Relaxed crystal structures

SrSO4 (Cmcm), relaxed in HSEsol:
{"group": "Cmcm", "cell": {"a": 7.227, "b": 6.447, "c": 7.326}, "sites": [["Sr", "4c", 0, 0.6605, 0.25], ["S", "4c", 0, 0.1626, 0.25], ["O", "8g", 0.164, 0.0279, 0.25], ["O", "8f", 0, 0.2986, 0.0889]]}

NaSr(BF4)(SO4) (Pmmn), relaxed in HSE06:
{"group": "Pmmn", "origin": 2, "cell": {"a": 7.235, "b": 7.21, "c": 6.324}, "sites": [["Sr", "2a", 0.25, 0.25, 0.3966], ["S", "2a", 0.25, 0.25, 0.8993], ["O", "4f", 0.4145, 0.25, 0.7603], ["O", "4e", 0.25, 0.0855, 0.0389], ["Na", "2b", 0.25, 0.75, 0.0886], ["B", "2b", 0.25, 0.75, 0.5866], ["F", "4f", 0.593, 0.25, 0.2864], ["F", "4e", 0.25, 0.9068, 0.4568]]}

Sr3(SO4)F4 (Pmma), relaxed in HSE06:
{"group": "Pmma", "cell": {"a": 8.387, "b": 9.791, "c": 4.279}, "sites": [["Sr", "2e", 0.25, 0, 0.4873], ["Sr", "4g", 0, 0.2824, 0], ["S", "2f", 0.25, 0.5, 0.5465], ["O", "4j", 0.1075, 0.5, 0.7489], ["O", "4k", 0.25, 0.3752, 0.355], ["F", "4h", 0, 0.1459, 0.5], ["F", "4k", 0.25, 0.1419, 0.9795]]}

Sr2Ca(SO4)F4 (Pmma), relaxed in HSE06:
{"group": "Pmma", "cell": {"a": 8.224, "b": 9.721, "c": 4.194}, "sites": [["Ca", "2e", 0.25, 0, 0.4967], ["Sr", "4g", 0, 0.2776, 0], ["S", "2f", 0.25, 0.5, 0.5477], ["O", "4j", 0.1049, 0.5, 0.7528], ["O", "4k", 0.25, 0.3737, 0.3536], ["F", "4h", 0, 0.1368, 0.5], ["F", "4k", 0.25, 0.1343, 0.9795]]}

SrCa(SO4)2 (Pmmn), relaxed in HSE06:
{"group": "Pmmn", "origin": 2, "cell": {"a": 7.188, "b": 7.233, "c": 12.761}, "sites": [["Ca", "2a", 0.25, 0.25, 0.9525], ["Sr", "2a", 0.25, 0.25, 0.4532], ["S", "2a", 0.25, 0.25, 0.1999], ["S", "2a", 0.25, 0.25, 0.709], ["O", "4f", 0.4155, 0.25, 0.1317], ["O", "4f", 0.415, 0.25, 0.6406], ["O", "4e", 0.25, 0.087, 0.2691], ["O", "4e", 0.25, 0.0865, 0.7783], ["Ca", "2b", 0.25, 0.75, 0.8001], ["Sr", "2b", 0.25, 0.75, 0.2939], ["S", "2b", 0.25, 0.75, 0.5529], ["S", "2b", 0.25, 0.75, 0.0388], ["O", "4f", 0.5855, 0.25, 0.3782], ["O", "4f", 0.5837, 0.25, 0.8937], ["O", "4e", 0.25, 0.9128, 0.4837], ["O", "4e", 0.25, 0.9138, 0.9696]]}

SrPtSi4O10 (P4/ncc), relaxed in HSE06:
{"group": "P4/ncc", "origin": 2, "cell": {"a": 7.425, "c": 15.977}, "sites": [["Sr", "4b", 0.25, 0.75, 0], ["Pt", "4c", 0.25, 0.25, 0.0909], ["Si", "16g", 0.5075, 0.9254, 0.1533], ["O", "8f", 0.4611, 0.9611, 0.25], ["O", "16g", 0.7095, 0.9996, 0.134], ["O", "16g", 0.3655, 0.0052, 0.0881]]}

Sr2HfSi8O20 (I422), relaxed in PBE0:
{"group": "I422", "cell": {"a": 7.337, "c": 15.037}, "sites": [["Hf", "2a", 0, 0, 0], ["Sr", "4c", 0, 0.5, 0], ["Si", "16k", 0.2576, 0.6861, 0.1462], ["O", "8j", 0.2175, 0.7175, 0.25], ["O", "16k", 0.4658, 0.7526, 0.1253], ["O", "16k", 0.1143, 0.7729, 0.0799]]}

SrPtGe2Si2O10 (P-421c), relaxed in PBE0:
{"group": "P-42_1c", "cell": {"a": 7.556, "c": 16.266}, "sites": [["Sr", "2a", 0, 0, 0], ["Sr", "2b", 0, 0, 0.5], ["Pt", "4d", 0, 0.5, 0.0887], ["Ge", "8e", 0.2582, 0.1766, 0.1527], ["Si", "8e", 0.3193, 0.7523, 0.1493], ["O", "8e", 0.2159, 0.2076, 0.2556], ["O", "8e", 0.4685, 0.2571, 0.1293], ["O", "8e", 0.2451, 0.9501, 0.1288], ["O", "8e", 0.1062, 0.2567, 0.084], ["O", "8e", 0.2426, 0.6094, 0.0861]]}

SrNiSi4O10 (P4/ncc), relaxed in HSE06:
{"group": "P4/ncc", "origin": 2, "cell": {"a": 7.44, "c": 15.696}, "sites": [["Sr", "4b", 0.25, 0.75, 0], ["Ni", "4c", 0.25, 0.25, 0.0888], ["Si", "16g", 0.508, 0.9278, 0.1509], ["O", "8f", 0.4644, 0.9644, 0.25], ["O", "16g", 0.7116, 0.9983, 0.1317], ["O", "16g", 0.3658, 0.0117, 0.0871]]}

SrSO4 (I41/amd), relaxed in HSE06:
{"group": "I4_1/amd", "origin": 2, "cell": {"a": 7.312, "c": 6.367}, "sites": [["Sr", "4a", 0, 0.75, 0.125], ["S", "4b", 0, 0.25, 0.375], ["O", "16h", 0, 0.0881, 0.2366]]}

SrCa(SO4)2 (P-1), relaxed in HSE06:
{"group": "P-1", "cell": {"a": 4.805, "b": 8.684, "c": 8.661, "alpha": 67.36, "beta": 86.39, "gamma": 93.45}, "sites": [["Sr", "2i", 0.3417, 0.0471, 0.7046], ["Ca", "2i", 0.3431, 0.5465, 0.2035], ["S", "2i", 0.1581, 0.6962, 0.547], ["S", "2i", 0.1642, 0.2161, 0.0424], ["O", "2i", 0.1351, 0.767, 0.9803], ["O", "2i", 0.1468, 0.2939, 0.4588], ["O", "2i", 0.1856, 0.0638, 0.1935], ["O", "2i", 0.2025, 0.5475, 0.6959], ["O", "2i", 0.2847, 0.6864, 0.3918], ["O", "2i", 0.2921, 0.8494, 0.5565], ["O", "2i", 0.3001, 0.3644, 0.0594], ["O", "2i", 0.3131, 0.2022, 0.8947]]}

SrCa(SO4)2 (P-1), relaxed in HSE06:
{"group": "P-1", "cell": {"a": 6.87, "b": 7.075, "c": 6.517, "alpha": 91.42, "beta": 103.54, "gamma": 89.85}, "sites": [["Sr", "2i", 0.2816, 0.1622, 0.1029], ["Ca", "2i", 0.211, 0.6558, 0.4116], ["S", "2i", 0.3021, 0.1603, 0.6107], ["S", "2i", 0.1915, 0.6634, 0.8879], ["O", "2i", 0.2531, 0.0039, 0.4535], ["O", "2i", 0.377, 0.3205, 0.5061], ["O", "2i", 0.4591, 0.106, 0.7945], ["O", "2i", 0.1264, 0.2147, 0.6902], ["O", "2i", 0.2476, 0.5241, 0.0551], ["O", "2i", 0.1214, 0.8335, 0.9852], ["O", "2i", 0.0277, 0.5965, 0.7115], ["O", "2i", 0.3595, 0.7045, 0.7918]]}
